Relaxed structures from a DFT study of interstitial O in amorphous In-Ga oxide (In:Ga = 3:1)

They can include metastable forms and reference structures, such as a clean host or a free molecule. Learned potentials proposed many of the starting structures, and made any amorphous part.

A periodic cell (Ga18In54O109, charge -2), relaxed in HSE06:
181
Lattice="13.3473 0 0 0 13.3473 0 0 0 13.3473" pbc="T T T"
In 8.483 12.171 0.019
In 10.2 4.636 0.105
O 10.366 0.343 0.236
O 3.584 4.774 0.305
In 7.834 6.939 0.275
Ga 5.45 5.098 0.55
O 7.337 0.507 0.679
O 4.398 0.611 0.82
In 10.374 9.845 0.76
O 1.925 1.57 0.95
In 3.785 2.657 0.871
In 0.382 10.899 0.875
O 5.808 3.337 0.984
In 1.826 5.729 1.107
O 7.082 10.942 1.071
O 9.312 6.048 1.351
O 13.322 6.791 1.405
In 3.124 9.027 1.353
In 0.134 2.568 1.536
O 11.512 3.917 1.573
O 6.205 6.453 1.561
In 2.674 13.071 1.639
In 7.48 2.261 1.836
O 8.949 8.654 1.765
O 9.616 11.639 1.778
O 5.105 9.263 2.022
O 11.987 10.036 2.077
O 3.285 11.101 2.052
Ga 10.455 0.003 2.176
O 3.034 7.09 2.231
O 1.272 9.426 2.245
O 11.916 1.309 2.377
O 0.821 12.243 2.51
O 1.024 4.437 2.583
O 9.192 1.213 2.778
Ga 9.555 7.202 2.777
In 8.065 10.343 2.82
In 12.448 5.336 2.929
In 12.953 8.279 2.906
O 3.649 2.982 3.017
O 8.429 3.809 2.998
In 5.095 11.23 3.081
In 10.396 2.836 3.176
In 5.62 7.539 3.189
O 11.285 7.081 3.261
O 0.976 1.909 3.493
O 3.948 13.259 3.536
O 6.381 1.621 3.658
O 11.396 12.491 3.665
Ga 4.573 1.651 3.799
Ga 11.433 10.701 3.798
In 1.847 10.855 3.797
O 6.891 11.831 3.751
In 13.162 0.306 3.864
Ga 7.609 5.088 4.022
O 6.896 8.992 3.987
O 8.428 6.764 4.141
O 5.841 5.621 4.189
In 2.428 7.065 4.202
O 9.728 10.068 4.186
In 1.991 3.482 4.282
O 11.761 3.89 4.267
O 0.391 6.678 4.321
O 12.833 9.722 4.552
O 3.826 10.886 4.787
O 4.279 7.747 4.914
In 7.053 0.162 4.994
O 2.015 9.075 5.05
O 2.806 5.25 5.206
O 1.497 12.513 5.152
O 3.931 1.687 5.62
O 10.113 2.136 5.684
O 7.973 4.51 5.717
In 7.555 8.147 5.722
Ga 9.332 10.98 5.725
In 3.6 12.858 5.694
O 12.487 0.82 5.835
Ga 3.928 9.368 5.838
O 8.773 12.71 5.807
In 4.758 5.743 6.002
Ga 0.48 9.25 6.079
Ga 8.557 2.891 6.221
In 12.031 3.047 6.166
O 0.734 3.614 6.155
In 0.346 5.77 6.271
O 10.998 11.348 6.335
O 5.599 12.671 6.317
O 7.159 1.729 6.544
In 10.595 0.178 6.607
O 5.697 9.505 6.566
O 11.706 5.326 6.655
O 8.325 9.896 6.782
O 6.367 6.893 6.888
In 0.48 12.79 6.939
O 0.397 7.743 7.087
O 9.026 7.04 7.227
In 4.997 2.32 7.258
O 0.331 10.611 7.279
O 5.486 4.328 7.49
In 7.682 5.38 7.624
Ga 10.771 6.505 7.636
O 3.29 9.379 7.599
In 6.482 11.188 7.559
O 3.873 6.556 7.812
O 2.614 12.46 7.79
O 8.709 3.499 7.981
O 11.231 8.325 8.05
O 0.895 1.198 8.175
O 1.032 5.337 8.199
In 11.772 10.728 8.167
O 12.124 12.788 8.193
O 11.947 2.679 8.341
In 5.174 8.312 8.253
In 1.221 3.3 8.405
O 9.65 0.667 8.467
In 9.083 8.82 8.518
In 7.725 1.408 8.707
O 3.172 2.33 8.663
Ga 3.155 10.846 8.7
O 5.701 1.321 8.891
Ga 2.398 6.321 8.864
O 4.946 11.119 9.039
O 7.393 12.427 9.025
Ga 2.405 0.532 9.073
In 13.183 8.207 9.077
O 7.084 8.985 9.067
O 10.522 5.509 9.234
In 10.291 3.426 9.374
O 10.025 10.587 9.352
In 12.513 0.982 9.524
In 5.088 5.365 9.476
O 7.254 5.729 9.646
O 1.712 7.728 9.766
In 9.402 12.462 9.928
O 3.09 5.071 10.039
O 12.665 10.102 10.035
O 5.015 7.427 10.144
O 2.364 10.413 10.283
In 5.606 12.615 10.321
O 3.524 0.169 10.45
O 8.509 2.614 10.397
In 4.503 2.12 10.541
O 0.626 3.355 10.515
O 9.419 7.959 10.454
O 0.829 13.309 10.496
In 7.109 7.614 10.649
O 5.615 3.801 10.68
O 12.125 7.466 10.682
O 11.131 0.185 10.861
Ga 10.542 6.39 10.865
In 10.867 9.449 11.129
O 11.022 2.964 11.343
In 0.76 11.26 11.285
In 7.533 4.225 11.398
O 5.907 0.97 11.537
In 2.52 8.544 11.459
O 8.443 13.2 11.546
In 2.184 4.445 11.747
Ga 12.702 3.564 11.89
O 9.13 5.686 11.912
O 3.066 2.524 12.045
In 9.384 1.625 12.091
In 1.692 0.903 12.236
O 11.81 5.37 12.19
O 5.698 11.752 12.269
O 1.678 6.584 12.433
O 9.669 10.684 12.35
O 6.504 5.669 12.49
O 7.168 8.504 12.486
Ga 11.878 0.053 12.564
O 0.933 9.436 12.627
O 13 1.537 12.746
In 12.98 7.224 12.662
O 12.484 11.677 12.72
O 3.951 8.965 12.834
O 11.328 8.46 12.943
Ga 5.793 0.107 13.129
O 1.763 12.287 13.094
O 0.665 4.018 13.212
In 5.806 9.88 13.224
O 8.646 3.184 13.262
